Relaxed point defects in Sb2S3 (R-3m)

Each is one defect in a periodic cell, named by the atoms that it adds and removes. Nearby atoms may have rearranged, and its site needn't be the most stable one. Unless it was free, the lattice is the bulk crystal's, which may come from another functional.

One S vacancy (S29Sb20, charge +2), loosely relaxed in r2SCAN+rVV10:
49
Lattice="9.7273 -3.3696 0 -3.8909 2.2464 -9.2894 0 13.4785 0" pbc="T T T"
S -3.886 8.988 -9.285
S 0.123 2.225 -9.162
S -1.894 5.721 -9.24
S -0.092 9.034 -9.202
S -1.817 12.289 -9.238
Sb -0.146 11.255 -7.589
Sb -2.064 14.731 -7.59
Sb 1.748 1.247 -7.502
Sb 3.888 4.43 -7.522
Sb -1.87 7.786 -7.522
Sb 5.887 7.776 -7.472
Sb 2.151 7.95 -7.494
Sb 0.005 4.637 -7.44
Sb 5.779 0.942 -7.287
Sb 4.09 11.277 -7.29
S -0.321 13.719 -6.209
S 5.733 3.07 -6.079
S -1.932 3.393 -6.053
S 1.888 3.414 -6.08
S 3.951 6.714 -6.072
S 2.302 10.102 -6.099
S -1.965 10.191 -6.068
S -0.013 6.767 -6.028
S 5.936 10.119 -6.049
S 4.131 -0.216 -5.776
S 1.692 12.573 -3.519
S 5.857 5.581 -3.265
S -0.103 2.243 -3.242
S 3.537 2.243 -3.188
S 7.803 2.156 -3.228
S 1.884 5.625 -3.221
S 3.954 8.928 -3.215
S 7.765 8.955 -3.243
S 0.102 9.281 -3.21
S 6.154 -1.372 -3.088
Sb 1.741 1.073 -2.001
Sb 0.053 11.408 -2.006
Sb 5.831 7.713 -1.857
Sb 3.686 4.398 -1.797
Sb -0.054 4.565 -1.836
Sb 7.712 4.563 -1.773
Sb 1.949 7.915 -1.769
Sb 4.088 11.102 -1.799
Sb 7.89 -2.382 -1.696
Sb 5.976 1.093 -1.696
S 7.652 0.053 -0.055
S 5.927 3.313 -0.09
S 7.734 6.627 -0.053
S 5.713 10.126 -0.139

One S vacancy (S29Sb20, charge -2), relaxed in r2SCAN+rVV10:
49
Lattice="9.7273 -3.3696 0 -3.8909 2.2464 -9.2894 0 13.4785 0" pbc="T T T"
S 0.081 2.092 -9.219
S -1.739 5.801 -9.132
S 4.107 2.481 -9.041
S 2.091 5.43 -8.978
S 5.812 5.641 -8.866
Sb 1.797 1 -7.593
Sb 0.165 4.329 -7.523
Sb 3.944 4.437 -7.464
Sb 5.943 1.031 -7.438
Sb -1.787 7.663 -7.45
Sb 5.72 7.862 -7.415
Sb 1.936 7.977 -7.445
Sb -0.217 11.178 -7.394
Sb 4.203 11.598 -7.276
Sb -2.495 14.668 -7.34
S 0.074 13.343 -6.158
S 1.817 2.977 -6.089
S 6.224 3.114 -6.057
S 0.246 6.565 -6.068
S -1.978 3.154 -5.98
S 3.869 7.068 -5.982
S 1.478 10.024 -6.017
S 4.167 0.162 -5.868
S -2.201 10.505 -5.897
S 5.586 10.259 -5.75
S 2.211 5.217 -3.403
S 5.988 5.352 -3.402
S -0.161 8.843 -3.371
S 3.481 9.08 -3.389
S 7.816 9.472 -3.358
S 1.941 12.754 -3.408
S 4.142 2.101 -3.208
S 8.009 2.138 -3.219
S 6.021 -1.068 -3.111
S -0.023 2.322 -3.046
Sb -0.018 11.737 -2.075
Sb 4.038 4.338 -1.98
Sb 7.829 4.543 -1.92
Sb 0.196 4.554 -1.855
Sb 1.797 8.021 -1.937
Sb 5.907 1.096 -1.801
Sb 5.768 7.729 -1.824
Sb 3.784 11.076 -1.821
Sb 7.689 -2.247 -1.683
Sb 1.509 0.847 -1.621
S 7.682 6.962 -0.375
S 5.6 9.917 -0.369
S 1.835 10.086 -0.398
S 3.995 6.743 -0.32

One Sb vacancy (S30Sb19, charge -3), loosely relaxed in r2SCAN+rVV10:
49
Lattice="9.7273 -3.3696 0 -3.8909 2.2464 -9.2894 0 13.4785 0" pbc="T T T"
S 1.958 5.682 -9.266
S -1.917 12.385 -9.268
Sb -1.991 7.86 -7.535
Sb 1.966 7.912 -7.492
Sb 5.842 7.854 -7.538
Sb 0.062 11.349 -7.452
Sb -1.79 14.552 -7.452
Sb 5.816 1.057 -7.388
Sb 3.784 4.436 -7.449
Sb 0.081 4.476 -7.383
Sb 3.975 11.34 -7.393
S 5.754 3.327 -6.054
S 1.939 3.468 -6.078
S -0.003 6.748 -6.065
S 3.882 6.79 -6.099
S -2.018 10.048 -6.116
S 5.84 10.082 -6.082
S -0.006 13.425 -6.124
S 4.045 -0.053 -6.05
S -1.853 3.365 -6.007
S 1.98 10.183 -6.025
S 5.863 5.568 -3.254
S 2.051 5.697 -3.262
S -0.027 8.99 -3.278
S 5.847 -1.1 -3.193
S -0.108 2.245 -3.207
S 3.869 2.159 -3.247
S 7.675 2.225 -3.249
S 3.952 9.017 -3.219
S 7.788 9.006 -3.201
S 1.92 12.337 -3.221
Sb 7.698 4.504 -1.855
Sb 5.814 1.125 -1.832
Sb 3.855 4.524 -1.834
Sb 1.917 7.814 -1.843
Sb -0.011 11.228 -1.83
Sb 3.901 11.219 -1.758
Sb 7.81 -2.224 -1.749
Sb 2.01 1.074 -1.711
Sb -0.104 4.39 -1.74
Sb 5.813 7.959 -1.732
S 3.836 -0.009 -0.062
S 7.85 0.032 -0.072
S 1.916 3.399 -0.129
S 3.84 6.69 -0.073
S 5.779 10.077 -0.058
S 0.061 6.745 -0.032
S 7.759 6.702 -0.028
S -0.009 13.459 -0.024

One interstitial S atom (S31Sb20, charge -2), relaxed in r2SCAN+rVV10:
51
Lattice="9.7273 -3.3696 0 -3.8909 2.2464 -9.2894 0 13.4785 0" pbc="T T T"
S 1.775 5.858 -9.12
S 0.301 2.556 -8.987
S -1.62 5.473 -8.861
S 0.028 8.971 -8.936
S 4.663 4.983 -7.81
Sb -1.868 14.52 -7.673
Sb 2.066 1.074 -7.649
Sb 4.055 11.238 -7.591
Sb -1.976 7.756 -7.474
Sb -0.33 11.302 -7.493
Sb 5.981 1.014 -7.384
Sb 0.243 4.517 -7.39
Sb 5.399 7.398 -7.294
Sb 1.715 8.261 -7.273
S 5.95 10.153 -6.364
S -1.942 3.064 -6.203
S 4.082 -0.202 -6.115
S -2.221 10.129 -6.095
S -0.198 13.543 -6.1
S 2.182 2.845 -5.991
S -0.057 7.094 -5.993
S 1.384 10.442 -5.98
S 6.338 2.805 -5.656
Sb 4.212 4.406 -5.475
S 4.044 7.251 -5.271
S 1.765 5.39 -3.678
S 4.064 10.016 -3.654
S 7.438 9.028 -3.522
S -0.513 8.961 -3.418
S 1.911 12.698 -3.449
S -0.057 2.193 -3.329
S 5.949 -0.728 -3.196
S 5.975 5.057 -3.06
S 8.104 2.174 -3.015
S 3.818 2.308 -3.018
Sb 1.78 8.029 -2.705
Sb 5.408 8.333 -2.302
Sb 1.781 1.185 -2.015
Sb -0.442 11.231 -2.012
Sb 7.628 -2.122 -1.904
Sb 0.343 4.629 -1.866
Sb 3.53 11.519 -1.843
Sb 6.101 1.16 -1.633
Sb 4.044 4.432 -1.577
Sb 7.873 4.493 -1.558
S 1.793 9.923 -0.828
S 0.856 6.939 -0.721
S 7.543 6.945 -0.503
S 5.572 9.967 -0.381
S 7.753 -0.158 -0.091
S 9.485 9.982 -0.044

One interstitial Sb atom (S30Sb21, charge +5), relaxed in r2SCAN+rVV10:
51
Lattice="9.7273 -3.3696 0 -3.8909 2.2464 -9.2894 0 13.4785 0" pbc="T T T"
S 3.895 8.981 -9.287
S -1.867 5.714 -9.207
S 1.971 5.734 -9.071
S 0.052 8.903 -9.065
S 1.957 12.428 -9.137
Sb 5.883 7.799 -7.963
Sb 1.866 7.833 -7.565
Sb 4.01 4.37 -7.524
Sb 0.127 4.503 -7.507
Sb -1.899 7.671 -7.516
Sb -1.884 14.629 -7.482
Sb 5.877 0.994 -7.414
Sb 2.015 1.183 -7.367
Sb 3.768 11.286 -7.344
Sb 0.085 11.412 -7.289
S 4.176 6.621 -6.198
S 5.788 9.944 -6.176
S 5.854 3.144 -6.095
S -1.94 3.27 -6.056
S -0.048 6.582 -6.08
S -1.972 10.303 -6.085
S 3.874 0.064 -5.966
S 2.104 3.446 -6.047
S -0.013 13.602 -5.952
S 1.898 10.364 -5.929
Sb 5.861 7.854 -4.653
S 0.054 8.737 -3.37
S 7.793 2.184 -3.332
S 1.962 5.502 -3.335
S 5.822 -0.894 -3.185
S -0.155 2.18 -3.24
S 3.873 2.341 -3.237
S 3.945 8.762 -3.212
S 1.995 12.507 -3.219
S 5.893 5.764 -3.124
S 7.477 9.079 -3.098
Sb 7.908 4.437 -1.966
Sb 1.866 7.688 -2.002
Sb 5.799 1.254 -1.874
Sb -0.071 4.44 -1.924
Sb 1.827 1.119 -1.794
Sb 3.824 4.462 -1.807
Sb 3.859 11.431 -1.789
Sb 7.685 -2.104 -1.725
Sb 0.083 11.263 -1.74
Sb 5.788 7.93 -1.353
S 0.003 6.669 -0.158
S 1.879 10.188 -0.23
S -0.03 13.368 -0.219
S 3.813 -0.104 -0.099
S 7.781 -0.016 -0.024

One interstitial Sb atom (S30Sb21, charge +3), loosely relaxed in r2SCAN+rVV10:
51
Lattice="9.7273 -3.3696 0 -3.8909 2.2464 -9.2894 0 13.4785 0" pbc="T T T"
S 3.893 8.985 -9.287
S -1.889 5.638 -9.206
S 0.086 9.018 -9.165
S 1.935 12.339 -9.233
S 2.017 5.695 -9.031
Sb 5.919 7.817 -7.991
Sb 5.872 1.095 -7.452
Sb 0.049 4.505 -7.513
Sb 3.905 4.511 -7.481
Sb -1.913 7.682 -7.478
Sb 1.946 7.809 -7.464
Sb 1.977 1.219 -7.406
Sb -1.92 14.656 -7.391
Sb 0.046 11.347 -7.342
Sb 3.826 11.339 -7.326
S 5.962 3.197 -6.053
S -0.016 6.64 -6.063
S 3.854 6.659 -6.082
S -1.901 10.104 -6.105
S 5.809 10.166 -6.056
S 3.85 0.124 -5.992
S -1.965 3.325 -6.032
S 2.003 3.364 -6.034
S 1.93 10.369 -5.961
S -0.034 13.622 -5.982
Sb 5.91 7.848 -4.637
S 7.82 2.128 -3.295
S 3.892 2.298 -3.276
S 1.993 5.492 -3.324
S 0.029 8.726 -3.328
S 5.711 -0.937 -3.244
S -0.083 2.257 -3.249
S 5.895 5.556 -3.245
S 3.863 8.994 -3.192
S 7.833 8.986 -3.234
S 1.953 12.453 -3.232
Sb 7.859 4.382 -1.958
Sb 1.928 7.758 -1.956
Sb -0.052 4.396 -1.868
Sb 3.854 4.446 -1.933
Sb 7.746 -2.215 -1.785
Sb 1.895 1.114 -1.785
Sb 5.794 1.159 -1.835
Sb -0.006 11.257 -1.823
Sb 3.851 11.397 -1.84
Sb 5.757 7.911 -1.294
S -0.077 13.408 -0.26
S 3.833 -0.009 -0.092
S 7.784 -0.035 -0.062
S 1.877 10.068 -0.11
S 0.012 6.755 -0.046

One interstitial Sb atom (S30Sb21, charge +6, atomic moments summing to 0.7 μB), loosely relaxed in r2SCAN+rVV10:
51
Lattice="9.7273 -3.3696 0 -3.8909 2.2464 -9.2894 0 13.4785 0" pbc="T T T"
S -1.846 5.708 -9.228
S 1.961 5.73 -9.057
S 0.085 8.94 -9.075
S 1.939 12.404 -9.147
Sb 5.882 7.823 -7.962
Sb 3.996 4.365 -7.536
Sb 0.129 4.516 -7.506
Sb -1.919 7.648 -7.528
Sb 1.861 7.847 -7.543
Sb -1.875 14.651 -7.463
Sb 5.875 0.984 -7.415
Sb 2.022 1.206 -7.348
Sb 3.761 11.291 -7.346
Sb 0.076 11.42 -7.317
S 4.195 6.625 -6.205
S 5.767 9.919 -6.184
S -2.025 10.295 -6.15
S 5.874 3.164 -6.11
S -0.059 6.601 -6.079
S 3.884 0.071 -5.96
S -1.958 3.264 -6.038
S 2.113 3.447 -6.039
S -0.01 13.605 -5.955
S 1.878 10.364 -5.937
Sb 5.851 7.859 -4.649
S 0.067 8.738 -3.362
S 7.787 2.172 -3.336
S 3.901 2.347 -3.255
S 1.958 5.493 -3.336
S 5.805 -0.913 -3.175
S -0.164 2.174 -3.247
S 3.984 8.785 -3.153
S 2.006 12.493 -3.219
S 5.91 5.79 -3.115
S 7.47 9.085 -3.092
Sb 7.913 4.431 -1.958
Sb 1.872 7.677 -1.982
Sb 5.803 1.261 -1.875
Sb -0.072 4.415 -1.943
Sb 1.825 1.105 -1.791
Sb 3.819 4.441 -1.83
Sb 0.088 11.244 -1.755
Sb 3.872 11.45 -1.774
Sb 7.691 -2.107 -1.725
Sb 5.796 7.904 -1.347
S 1.858 10.152 -0.22
S -0.019 13.372 -0.231
S 3.793 -0.098 -0.068
S 0.019 6.691 -0.148
S 7.783 -0.014 -0.017
S 7.782 6.736 -0.003

One interstitial Sb atom (S30Sb21, charge +4, atomic moments summing to 0.7 μB), relaxed in r2SCAN+rVV10:
51
Lattice="9.7273 -3.3696 0 -3.8909 2.2464 -9.2894 0 13.4785 0" pbc="T T T"
S -1.891 5.693 -9.216
S 1.961 12.416 -9.162
S 1.974 5.711 -9.087
S 0.043 8.898 -9.129
Sb 5.883 7.817 -7.95
Sb 1.878 7.819 -7.564
Sb 3.978 4.412 -7.492
Sb 0.103 4.505 -7.479
Sb -1.91 7.687 -7.532
Sb -1.891 14.641 -7.476
Sb 5.874 1.05 -7.408
Sb 2.01 1.18 -7.391
Sb 3.783 11.308 -7.347
Sb 0.056 11.373 -7.302
S 4.051 6.66 -6.2
S 5.8 10.005 -6.166
S 5.88 3.191 -6.064
S -0.034 6.619 -6.085
S -1.933 10.212 -6.086
S 3.866 0.07 -5.967
S -1.945 3.304 -6.039
S 2.057 3.431 -6.032
S 1.902 10.339 -5.958
S -0.009 13.585 -5.972
Sb 5.872 7.849 -4.651
S -0.112 2.198 -3.255
S 7.803 2.177 -3.332
S 3.883 2.316 -3.263
S 1.96 5.522 -3.32
S 0.053 8.765 -3.335
S 5.793 -0.928 -3.216
S 3.928 8.853 -3.199
S 1.981 12.469 -3.212
S 5.874 5.708 -3.132
S 7.588 8.998 -3.099
Sb 7.893 4.42 -1.953
Sb 1.904 7.722 -1.985
Sb 5.796 1.208 -1.887
Sb -0.066 4.438 -1.905
Sb 1.847 1.116 -1.823
Sb 3.828 4.453 -1.817
Sb 3.871 11.417 -1.774
Sb 7.71 -2.128 -1.739
Sb 0.066 11.259 -1.748
Sb 5.789 7.916 -1.361
S 1.883 10.186 -0.164
S -0.033 13.397 -0.204
S 3.836 -0.084 -0.083
S -0.002 6.692 -0.137
S 7.782 -0.029 -0.042
S 7.792 6.732 -0.001

S in place of one Sb atom (S31Sb19, charge +1), loosely relaxed in r2SCAN+rVV10:
50
Lattice="9.7273 -3.3696 0 -3.8909 2.2464 -9.2894 0 13.4785 0" pbc="T T T"
S 0.02 9.181 -9.26
S 3.905 9.178 -9.217
S -1.99 5.462 -9.143
S 5.768 5.582 -9.129
Sb 3.977 4.486 -7.659
Sb 0.041 11.205 -7.664
Sb 3.868 11.169 -7.571
Sb 5.846 1.209 -7.532
Sb -0.036 4.381 -7.517
Sb -1.997 14.625 -7.549
Sb 1.985 7.815 -7.375
Sb 5.854 7.844 -7.421
Sb -1.879 7.88 -7.371
S 1.853 1.103 -6.774
S -1.956 3.314 -6.128
S 5.96 3.327 -6.089
S 1.956 10.057 -6.148
S 5.851 10.147 -6.117
S 1.859 3.025 -5.991
S 0.072 6.77 -5.99
S 3.908 6.854 -6.02
S -1.984 10.062 -6.038
S 3.497 0.235 -5.936
S 0.232 13.643 -5.893
S 5.768 -1.199 -3.379
S 2.12 5.595 -3.38
S 5.869 5.467 -3.332
S -0.008 8.985 -3.3
S 7.791 9.098 -3.278
S 3.975 2.319 -3.206
S 7.833 2.297 -3.21
S -0.19 2.361 -3.244
S 3.836 9.006 -3.22
S 1.998 12.32 -3.212
Sb 7.672 -2.188 -2.037
Sb 3.924 4.538 -2.011
Sb 7.736 4.478 -1.912
Sb 1.934 7.845 -1.921
Sb 3.859 11.207 -1.867
Sb 5.791 1.189 -1.766
Sb -0.081 4.441 -1.768
Sb 0.021 11.204 -1.847
Sb 1.967 1.056 -1.675
Sb 5.846 7.976 -1.68
S 3.841 0.107 -0.078
S 5.911 3.213 -0.06
S 1.921 10.055 -0.126
S 7.887 0.122 0
S 5.81 9.978 -0.03
S 0.139 13.413 -0.004

Sb in place of one S atom (S29Sb21, charge -1), loosely relaxed in r2SCAN+rVV10:
50
Lattice="9.7273 -3.3696 0 -3.8909 2.2464 -9.2894 0 13.4785 0" pbc="T T T"
S -3.776 2.236 -9.17
S -0.08 2.335 -9.23
S 3.858 9.081 -9.159
S 2.009 5.731 -9.118
S -1.95 12.257 -9.136
S 2.013 12.265 -9.059
Sb 5.743 1.206 -7.555
Sb -1.952 14.657 -7.575
Sb 1.938 1.154 -7.481
Sb -0.047 4.421 -7.472
Sb 3.848 4.573 -7.502
Sb 3.876 11.173 -7.495
Sb 1.988 7.769 -7.414
Sb 6.047 7.873 -7.441
Sb 0.235 11.301 -7.349
Sb -1.903 7.862 -7.222
S 3.857 0.275 -6.094
S 1.8 3.398 -6.081
S -1.918 3.324 -6.046
S 5.88 3.427 -6.018
S 3.754 6.663 -6.016
S 5.967 9.928 -6.036
S 0.209 13.456 -6.016
S -0.035 6.727 -5.922
S -1.961 10.021 -5.927
S 2.092 10.21 -5.943
Sb 5.825 -1.161 -3.86
S 0.041 2.115 -3.307
S 3.804 2.254 -3.326
S 7.598 2.434 -3.267
S 7.973 8.917 -3.349
S 1.987 12.231 -3.252
S 2.032 5.651 -3.191
S 5.8 5.712 -3.211
S -0.042 8.99 -3.22
S 3.837 8.966 -3.211
Sb 7.831 -2.334 -2.117
Sb 5.729 1.163 -2.075
Sb 3.88 11.204 -1.959
Sb 0.005 11.184 -1.852
Sb 1.892 1.117 -1.782
Sb 3.837 4.549 -1.841
Sb 7.743 4.489 -1.788
Sb -0.046 4.462 -1.659
Sb 1.967 7.834 -1.73
Sb 5.789 7.808 -1.73
S 1.837 3.385 -0.213
S 3.937 6.759 -0.17
S 9.661 3.227 -0.099
S 7.884 -0.006 -0.023
